Relaxed structures from a DFT study of EtCOOH adsorbed on bare β-Mo2N(001)

They can include metastable forms and reference structures, such as a clean host or a free molecule. Learned potentials proposed many of the starting structures, and made any amorphous part.

A slab (C3H6Mo64N32O2), relaxed in r2SCAN+rVV10 with the first 48 atoms held:
107
Lattice="12.0144 0 0 0 12.0144 0 0 0 27" pbc="T T F"
Mo 3.004 0 5
Mo 9.011 0 5
Mo 0 3.004 5
Mo 6.007 3.004 5
Mo 3.004 6.007 5
Mo 9.011 6.007 5
Mo 0 9.011 5
Mo 6.007 9.011 5
N 4.505 1.502 5.111
N 10.513 1.502 5.111
N 1.502 4.505 5.111
N 7.509 4.505 5.111
N 4.505 7.509 5.111
N 10.513 7.509 5.111
N 1.502 10.513 5.111
N 7.509 10.513 5.111
Mo 0 0 5.221
Mo 6.007 0 5.221
Mo 3.004 3.004 5.221
Mo 9.011 3.004 5.221
Mo 0 6.007 5.221
Mo 6.007 6.007 5.221
Mo 3.004 9.011 5.221
Mo 9.011 9.011 5.221
Mo 1.502 1.502 6.975
Mo 7.509 1.502 6.975
Mo 4.505 4.505 6.975
Mo 10.513 4.505 6.975
Mo 1.502 7.509 6.975
Mo 7.509 7.509 6.975
Mo 4.505 10.513 6.975
Mo 10.513 10.513 6.975
N 3.004 0 7.085
N 9.011 0 7.085
N 0 3.004 7.085
N 6.007 3.004 7.085
N 3.004 6.007 7.085
N 9.011 6.007 7.085
N 0 9.011 7.085
N 6.007 9.011 7.085
Mo 4.505 1.502 7.196
Mo 10.513 1.502 7.196
Mo 1.502 4.505 7.196
Mo 7.509 4.505 7.196
Mo 4.505 7.509 7.196
Mo 10.513 7.509 7.196
Mo 1.502 10.513 7.196
Mo 7.509 10.513 7.196
N 1.497 1.509 9.082
N 7.509 1.5 9.08
Mo 3.002 2.998 9.15
N 4.508 4.498 9.07
N 10.511 4.516 9.079
N 1.503 7.514 9.069
N 7.517 7.5 9.082
N 4.515 10.505 9.063
N 10.52 10.521 9.083
Mo 0.003 0.03 9.207
Mo 9.006 3.005 9.181
Mo 6.011 5.992 9.185
Mo 12.006 6.027 9.183
Mo 3.023 9.012 9.15
Mo 9.023 9.01 9.181
Mo 5.993 12.001 9.198
Mo 9.01 0.003 9.312
Mo 6.044 3.044 9.296
Mo 12.008 3.001 9.298
Mo 3.008 6.012 9.297
Mo 9.009 6.006 9.312
Mo 6.011 9.01 9.293
Mo 11.988 8.987 9.302
Mo 3.003 12.005 9.271
Mo 4.43 1.465 11.009
Mo 10.536 1.502 10.984
Mo 1.497 4.52 10.957
Mo 7.508 4.498 10.976
Mo 4.502 7.514 10.966
Mo 10.512 7.511 10.971
Mo 1.518 10.511 10.957
Mo 7.5 10.514 10.977
Mo 1.602 1.417 11.107
Mo 7.507 1.524 11.066
Mo 10.533 4.474 11.064
Mo 4.54 4.574 11.059
Mo 1.483 7.45 11.055
Mo 7.487 7.543 11.067
Mo 10.466 10.492 11.069
Mo 4.443 10.604 11.127
N 6.052 0.007 11.341
N 2.999 3.099 11.257
N 3.009 8.958 11.266
N 9.009 3.005 11.373
N 6.041 6.028 11.384
N 11.982 6.006 11.384
N 9.002 8.998 11.38
N 11.979 11.997 11.355
O 3.083 0.857 12.615
C 3.368 11.526 12.928
O 2.057 10.838 13.05
H 1.458 11.422 13.546
H 6.1 11.684 13.9
H 5.243 1.19 14.167
C 3.984 11.445 14.32
C 5.314 0.148 14.487
H 4.083 10.387 14.575
H 3.251 11.878 15.02
H 5.619 0.138 15.534

A slab (C3H6Mo64N32O2), relaxed in r2SCAN+rVV10 with the first 48 atoms held:
107
Lattice="12.0144 0 0 0 12.0144 0 0 0 27" pbc="T T F"
Mo 3.004 0 5
Mo 9.011 0 5
Mo 0 3.004 5
Mo 6.007 3.004 5
Mo 3.004 6.007 5
Mo 9.011 6.007 5
Mo 0 9.011 5
Mo 6.007 9.011 5
N 4.505 1.502 5.111
N 10.513 1.502 5.111
N 1.502 4.505 5.111
N 7.509 4.505 5.111
N 4.505 7.509 5.111
N 10.513 7.509 5.111
N 1.502 10.513 5.111
N 7.509 10.513 5.111
Mo 0 0 5.221
Mo 6.007 0 5.221
Mo 3.004 3.004 5.221
Mo 9.011 3.004 5.221
Mo 0 6.007 5.221
Mo 6.007 6.007 5.221
Mo 3.004 9.011 5.221
Mo 9.011 9.011 5.221
Mo 1.502 1.502 6.975
Mo 7.509 1.502 6.975
Mo 4.505 4.505 6.975
Mo 10.513 4.505 6.975
Mo 1.502 7.509 6.975
Mo 7.509 7.509 6.975
Mo 4.505 10.513 6.975
Mo 10.513 10.513 6.975
N 3.004 0 7.085
N 9.011 0 7.085
N 0 3.004 7.085
N 6.007 3.004 7.085
N 3.004 6.007 7.085
N 9.011 6.007 7.085
N 0 9.011 7.085
N 6.007 9.011 7.085
Mo 4.505 1.502 7.196
Mo 10.513 1.502 7.196
Mo 1.502 4.505 7.196
Mo 7.509 4.505 7.196
Mo 4.505 7.509 7.196
Mo 10.513 7.509 7.196
Mo 1.502 10.513 7.196
Mo 7.509 10.513 7.196
N 1.494 1.509 9.046
N 7.511 1.507 9.059
Mo 2.989 3.01 9.135
N 4.507 4.507 9.067
N 10.505 4.501 9.089
N 1.503 7.511 9.086
N 7.515 7.502 9.084
N 4.518 10.51 9.07
N 10.518 10.518 9.085
Mo 6.018 12.006 9.093
Mo 0.011 0.021 9.196
Mo 8.999 2.998 9.195
Mo 6.009 5.997 9.187
Mo 12.006 6.006 9.187
Mo 3.037 9.02 9.195
Mo 9.024 9.006 9.188
Mo 3.009 0.01 9.301
Mo 0.016 3 9.313
Mo 6.055 3.053 9.284
Mo 3.003 6.013 9.304
Mo 9.01 6.005 9.315
Mo -0.001 9.01 9.307
Mo 6.011 9.019 9.3
Mo 9.009 12.012 9.306
Mo 1.454 10.473 10.945
Mo 4.468 1.455 10.968
Mo 10.516 1.491 10.976
Mo 1.515 4.507 10.967
Mo 7.519 4.516 10.976
Mo 4.498 7.519 10.966
Mo 10.514 7.508 10.97
Mo 7.496 10.528 10.957
Mo 1.554 1.456 11.102
Mo 7.555 1.535 11.057
Mo 4.538 4.539 11.053
Mo 10.542 4.499 11.075
Mo 1.479 7.475 11.071
Mo 7.495 7.534 11.07
Mo 4.383 10.541 11.14
Mo 10.469 10.49 11.071
N 6.036 12.004 11.194
N 3.007 3.046 11.26
N 12.001 11.999 11.349
N 9.03 3.022 11.384
N 6.021 6.022 11.38
N 12.004 6.005 11.385
N 2.961 8.966 11.36
N 9.003 8.998 11.383
O 3.868 11.321 12.932
C 3.846 0.678 12.976
O 2.349 1.058 13.095
H 1.944 0.345 13.614
H 6.497 1.576 13.571
H 6.221 11.937 14.156
C 5.977 0.972 14.33
C 4.474 1.206 14.255
H 4.246 2.272 14.334
H 3.988 0.7 15.102
H 6.37 1.266 15.304

A slab (C3H6Mo64N32O2), relaxed in r2SCAN+rVV10 with the first 48 atoms held:
107
Lattice="12.0144 0 0 0 12.0144 0 0 0 27" pbc="T T F"
Mo 3.004 0 5
Mo 9.011 0 5
Mo 0 3.004 5
Mo 6.007 3.004 5
Mo 3.004 6.007 5
Mo 9.011 6.007 5
Mo 0 9.011 5
Mo 6.007 9.011 5
N 4.505 1.502 5.111
N 10.513 1.502 5.111
N 1.502 4.505 5.111
N 7.509 4.505 5.111
N 4.505 7.509 5.111
N 10.513 7.509 5.111
N 1.502 10.513 5.111
N 7.509 10.513 5.111
Mo 0 0 5.221
Mo 6.007 0 5.221
Mo 3.004 3.004 5.221
Mo 9.011 3.004 5.221
Mo 0 6.007 5.221
Mo 6.007 6.007 5.221
Mo 3.004 9.011 5.221
Mo 9.011 9.011 5.221
Mo 1.502 1.502 6.975
Mo 7.509 1.502 6.975
Mo 4.505 4.505 6.975
Mo 10.513 4.505 6.975
Mo 1.502 7.509 6.975
Mo 7.509 7.509 6.975
Mo 4.505 10.513 6.975
Mo 10.513 10.513 6.975
N 3.004 0 7.085
N 9.011 0 7.085
N 0 3.004 7.085
N 6.007 3.004 7.085
N 3.004 6.007 7.085
N 9.011 6.007 7.085
N 0 9.011 7.085
N 6.007 9.011 7.085
Mo 4.505 1.502 7.196
Mo 10.513 1.502 7.196
Mo 1.502 4.505 7.196
Mo 7.509 4.505 7.196
Mo 4.505 7.509 7.196
Mo 10.513 7.509 7.196
Mo 1.502 10.513 7.196
Mo 7.509 10.513 7.196
Mo 6.008 0.005 9.144
N 1.503 1.506 9.084
N 7.514 1.494 9.081
N 4.498 4.511 9.069
N 10.505 4.497 9.084
N 1.493 7.52 9.081
N 7.508 7.504 9.069
N 4.502 10.52 9.069
N 10.516 10.503 9.079
Mo 0.005 0.001 9.182
Mo 3.015 3.019 9.208
Mo 9.006 2.975 9.21
Mo 5.989 6.007 9.152
Mo 12.001 6.008 9.18
Mo 3 9.028 9.185
Mo 9.019 8.991 9.183
Mo 9.019 0.003 9.297
Mo 0 3.001 9.314
Mo 6.012 3.013 9.268
Mo 2.995 6.014 9.287
Mo 9.033 6.028 9.305
Mo 0 9.013 9.312
Mo 6.002 9.007 9.296
Mo 2.967 11.977 9.297
Mo 4.582 1.539 11.004
Mo 10.489 1.501 10.986
Mo 1.515 4.504 10.979
Mo 7.491 4.506 10.965
Mo 4.508 7.505 10.964
Mo 10.513 7.507 10.971
Mo 1.503 10.521 10.977
Mo 7.513 10.498 10.956
Mo 1.504 1.48 11.07
Mo 7.415 1.587 11.103
Mo 4.564 4.416 11.12
Mo 10.556 4.528 11.07
Mo 1.522 7.476 11.065
Mo 7.526 7.571 11.056
Mo 4.468 10.446 11.059
Mo 10.492 10.544 11.065
N 6.013 11.919 11.249
N 6 6.064 11.27
N 2.956 2.997 11.366
N 9.046 3.022 11.36
N 0.009 6.019 11.38
N 2.969 8.991 11.383
N 9.044 9.013 11.384
N 0 12.012 11.373
O 5.935 2.138 12.611
C 5.641 3.485 12.884
O 6.943 4.173 13.07
H 7.535 3.569 13.547
H 3.905 3.081 14.027
C 4.856 3.597 14.185
H 4.621 4.653 14.351
H 5.845 1.968 15.225
C 5.579 3.012 15.399
H 6.487 3.571 15.632
H 4.939 3.057 16.281

A slab (C3H6Mo64N32O2), relaxed in r2SCAN+rVV10 with the first 48 atoms held:
107
Lattice="12.0144 0 0 0 12.0144 0 0 0 27" pbc="T T F"
Mo 3.004 0 5
Mo 9.011 0 5
Mo 0 3.004 5
Mo 6.007 3.004 5
Mo 3.004 6.007 5
Mo 9.011 6.007 5
Mo 0 9.011 5
Mo 6.007 9.011 5
N 4.505 1.502 5.111
N 10.513 1.502 5.111
N 1.502 4.505 5.111
N 7.509 4.505 5.111
N 4.505 7.509 5.111
N 10.513 7.509 5.111
N 1.502 10.513 5.111
N 7.509 10.513 5.111
Mo 0 0 5.221
Mo 6.007 0 5.221
Mo 3.004 3.004 5.221
Mo 9.011 3.004 5.221
Mo 0 6.007 5.221
Mo 6.007 6.007 5.221
Mo 3.004 9.011 5.221
Mo 9.011 9.011 5.221
Mo 1.502 1.502 6.975
Mo 7.509 1.502 6.975
Mo 4.505 4.505 6.975
Mo 10.513 4.505 6.975
Mo 1.502 7.509 6.975
Mo 7.509 7.509 6.975
Mo 4.505 10.513 6.975
Mo 10.513 10.513 6.975
N 3.004 0 7.085
N 9.011 0 7.085
N 0 3.004 7.085
N 6.007 3.004 7.085
N 3.004 6.007 7.085
N 9.011 6.007 7.085
N 0 9.011 7.085
N 6.007 9.011 7.085
Mo 4.505 1.502 7.196
Mo 10.513 1.502 7.196
Mo 1.502 4.505 7.196
Mo 7.509 4.505 7.196
Mo 4.505 7.509 7.196
Mo 10.513 7.509 7.196
Mo 1.502 10.513 7.196
Mo 7.509 10.513 7.196
N 1.502 1.502 9.04
Mo 0.012 0.012 9.145
N 7.508 1.503 9.078
N 4.495 4.495 9.085
N 10.515 4.503 9.081
N 1.502 7.509 9.078
N 7.508 7.508 9.088
N 4.503 10.515 9.081
N 10.516 10.516 9.074
Mo 2.982 2.982 9.206
Mo 9.012 3.005 9.187
Mo 6.002 6.002 9.19
Mo 12.012 6.006 9.184
Mo 3.005 9.013 9.187
Mo 9.018 9.018 9.19
Mo 6.006 12.013 9.184
Mo 2.993 0.008 9.321
Mo 9.012 0.003 9.303
Mo 0.007 2.993 9.321
Mo 6.011 3.009 9.306
Mo 3.009 6.011 9.306
Mo 9.01 6.006 9.309
Mo 0.003 9.013 9.303
Mo 6.006 9.01 9.309
Mo 4.531 1.506 10.971
Mo 10.501 1.489 10.966
Mo 1.505 4.533 10.969
Mo 7.518 4.503 10.97
Mo 4.503 7.519 10.97
Mo 10.512 7.503 10.966
Mo 1.489 10.501 10.966
Mo 7.503 10.512 10.966
Mo 1.503 1.505 11.126
Mo 7.511 1.502 11.067
Mo 10.524 4.497 11.068
Mo 4.553 4.553 11.07
Mo 1.502 7.512 11.067
Mo 7.51 7.51 11.074
Mo 4.496 10.525 11.068
Mo 10.475 10.475 11.063
N 11.995 11.995 11.268
N 3.031 3.031 11.365
N 9.014 3.004 11.37
N 6.028 6.028 11.384
N 12.011 6.012 11.367
N 3.004 9.014 11.37
N 8.997 8.998 11.383
N 6.012 12.012 11.367
H 2.969 3.021 13.111
O 1.355 1.384 13.274
O 2.797 2.89 14.091
C 1.879 1.963 14.232
H 11.576 0.784 15.221
H 0.866 11.626 15.329
C 1.495 1.657 15.642
C 0.478 0.536 15.756
H 1.122 2.59 16.079
H 2.417 1.433 16.189
H 0.229 0.355 16.801

A slab (C3H6Mo64N32O2), relaxed in rev-vdW-DF2 with the first 48 atoms held:
107
Lattice="12.0456 0 0 0 12.0456 0 0 0 27.0702" pbc="T T F"
Mo 3.012 0 5.013
Mo 9.034 0 5.013
Mo 0 3.012 5.013
Mo 6.023 3.012 5.013
Mo 3.012 6.023 5.013
Mo 9.034 6.023 5.013
Mo 0 9.034 5.013
Mo 6.023 9.034 5.013
N 4.517 1.506 5.124
N 10.54 1.506 5.124
N 1.506 4.517 5.124
N 7.529 4.517 5.124
N 4.517 7.529 5.124
N 10.54 7.529 5.124
N 1.506 10.54 5.124
N 7.529 10.54 5.124
Mo 0 0 5.235
Mo 6.023 0 5.235
Mo 3.012 3.012 5.235
Mo 9.034 3.012 5.235
Mo 0 6.023 5.235
Mo 6.023 6.023 5.235
Mo 3.012 9.034 5.235
Mo 9.034 9.034 5.235
Mo 1.506 1.506 6.993
Mo 7.529 1.506 6.993
Mo 4.517 4.517 6.993
Mo 10.54 4.517 6.993
Mo 1.506 7.529 6.993
Mo 7.529 7.529 6.993
Mo 4.517 10.54 6.993
Mo 10.54 10.54 6.993
N 3.012 0 7.103
N 9.034 0 7.103
N 0 3.012 7.103
N 6.023 3.012 7.103
N 3.012 6.023 7.103
N 9.034 6.023 7.103
N 0 9.034 7.103
N 6.023 9.034 7.103
Mo 4.517 1.506 7.215
Mo 10.54 1.506 7.215
Mo 1.506 4.517 7.215
Mo 7.529 4.517 7.215
Mo 4.517 7.529 7.215
Mo 10.54 7.529 7.215
Mo 1.506 10.54 7.215
Mo 7.529 10.54 7.215
N 1.499 1.512 9.072
N 7.531 1.51 9.09
N 4.519 4.519 9.095
N 10.536 4.516 9.112
N 1.507 7.53 9.107
N 7.534 7.524 9.108
N 4.525 10.535 9.088
N 10.543 10.545 9.109
Mo 0.009 0.017 9.213
Mo 2.999 3.014 9.169
Mo 9.03 3.01 9.212
Mo 6.026 6.016 9.208
Mo 12.041 6.023 9.209
Mo 3.039 9.04 9.206
Mo 9.044 9.031 9.208
Mo 6.027 12.031 9.152
Mo 3.017 0.009 9.321
Mo 9.033 -0.001 9.326
Mo 0.012 3.006 9.332
Mo 6.069 3.059 9.302
Mo 3.013 6.029 9.324
Mo 9.033 6.022 9.333
Mo 0.004 9.039 9.327
Mo 6.025 9.042 9.322
Mo 4.479 1.465 11.018
Mo 10.539 1.496 11.014
Mo 1.514 4.522 11.007
Mo 7.534 4.522 11.014
Mo 4.509 7.534 11.007
Mo 10.541 7.529 11.009
Mo 1.465 10.498 10.987
Mo 7.52 10.548 11.002
Mo 1.556 1.469 11.135
Mo 7.56 1.531 11.088
Mo 10.558 4.51 11.106
Mo 4.542 4.551 11.088
Mo 1.483 7.499 11.1
Mo 7.518 7.547 11.101
Mo 10.507 10.519 11.102
Mo 4.422 10.599 11.172
N 3.014 3.057 11.296
N 6.061 12.042 11.265
N 9.045 3.024 11.398
N 6.036 6.034 11.397
N 12.033 6.02 11.4
N 2.987 9.002 11.356
N 9.029 9.023 11.398
N 12.036 12.035 11.361
C 3.83 0.676 13.027
O 3.852 11.344 12.971
O 2.324 1.06 13.13
H 1.903 0.335 13.642
H 6.499 1.521 13.68
C 4.442 1.2 14.321
H 6.176 11.924 14.302
C 5.942 0.943 14.442
H 4.227 2.278 14.392
H 3.92 0.703 15.164
H 6.313 1.257 15.428

A slab (C3H6Mo64N32O2), relaxed in vdW-DF2 with the first 48 atoms held:
107
Lattice="12.3616 0 0 0 12.3616 0 0 0 27.7803" pbc="T T F"
Mo 3.091 0 5.144
Mo 9.271 0 5.144
Mo 0 3.091 5.144
Mo 6.181 3.091 5.144
Mo 3.091 6.181 5.144
Mo 9.271 6.181 5.144
Mo 0 9.271 5.144
Mo 6.181 9.271 5.144
N 4.635 1.545 5.259
N 10.817 1.545 5.259
N 1.545 4.635 5.259
N 7.726 4.635 5.259
N 4.635 7.726 5.259
N 10.817 7.726 5.259
N 1.545 10.817 5.259
N 7.726 10.817 5.259
Mo 0 0 5.372
Mo 6.181 0 5.372
Mo 3.091 3.091 5.372
Mo 9.271 3.091 5.372
Mo 0 6.181 5.372
Mo 6.181 6.181 5.372
Mo 3.091 9.271 5.372
Mo 9.271 9.271 5.372
Mo 1.545 1.545 7.177
Mo 7.726 1.545 7.177
Mo 4.635 4.635 7.177
Mo 10.817 4.635 7.177
Mo 1.545 7.726 7.177
Mo 7.726 7.726 7.177
Mo 4.635 10.817 7.177
Mo 10.817 10.817 7.177
N 3.091 0 7.29
N 9.271 0 7.29
N 0 3.091 7.29
N 6.181 3.091 7.29
N 3.091 6.181 7.29
N 9.271 6.181 7.29
N 0 9.271 7.29
N 6.181 9.271 7.29
Mo 4.635 1.545 7.404
Mo 10.817 1.545 7.404
Mo 1.545 4.635 7.404
Mo 7.726 4.635 7.404
Mo 4.635 7.726 7.404
Mo 10.817 7.726 7.404
Mo 1.545 10.817 7.404
Mo 7.726 10.817 7.404
Mo 6.202 0.003 9.303
Mo 12.359 0 9.344
N 1.546 1.537 9.348
N 7.72 1.554 9.338
N 4.654 10.814 9.341
N 10.816 10.815 9.345
N 4.631 4.638 9.359
N 10.809 4.626 9.367
Mo 6.197 6.191 9.445
N 1.547 7.728 9.369
N 7.74 7.733 9.365
Mo 3.054 3.082 9.468
Mo 9.253 3.089 9.469
Mo -0.001 6.17 9.458
Mo 3.123 9.277 9.483
Mo 9.297 9.262 9.466
Mo 3.091 0.007 9.619
Mo 9.289 0.017 9.599
Mo 0.031 3.098 9.624
Mo 6.237 3.16 9.59
Mo 3.084 6.182 9.615
Mo 9.265 6.172 9.62
Mo 0.013 9.286 9.607
Mo 6.151 9.272 9.618
Mo 4.65 1.443 11.34
Mo 10.811 1.492 11.284
Mo 7.717 4.644 11.323
Mo 1.544 4.678 11.314
Mo 4.633 7.71 11.322
Mo 10.825 7.712 11.309
Mo 1.46 10.802 11.29
Mo 7.726 10.835 11.274
Mo 7.826 1.622 11.391
Mo 10.827 4.643 11.412
Mo 4.659 4.665 11.4
Mo 1.516 7.75 11.412
Mo 7.705 7.756 11.413
Mo 10.713 10.753 11.401
N 6.247 12.328 11.425
Mo 1.648 1.677 11.526
Mo 4.503 10.804 11.46
N 12.358 12.357 11.494
N 9.317 3.13 11.729
N 3.154 3.211 11.688
N 6.198 6.192 11.7
N 12.358 6.196 11.713
N 3.05 9.224 11.718
N 9.252 9.227 11.726
C 4.354 0.641 13.354
O 4.283 11.719 13.427
O 1.389 1.71 13.498
H 0.751 1.066 13.848
H 3.873 2.373 14.518
H 6.389 2.092 14.576
C 4.311 1.386 14.674
C 5.747 1.524 15.255
H 6.197 0.543 15.416
H 3.681 0.833 15.377
H 5.712 2.05 16.21
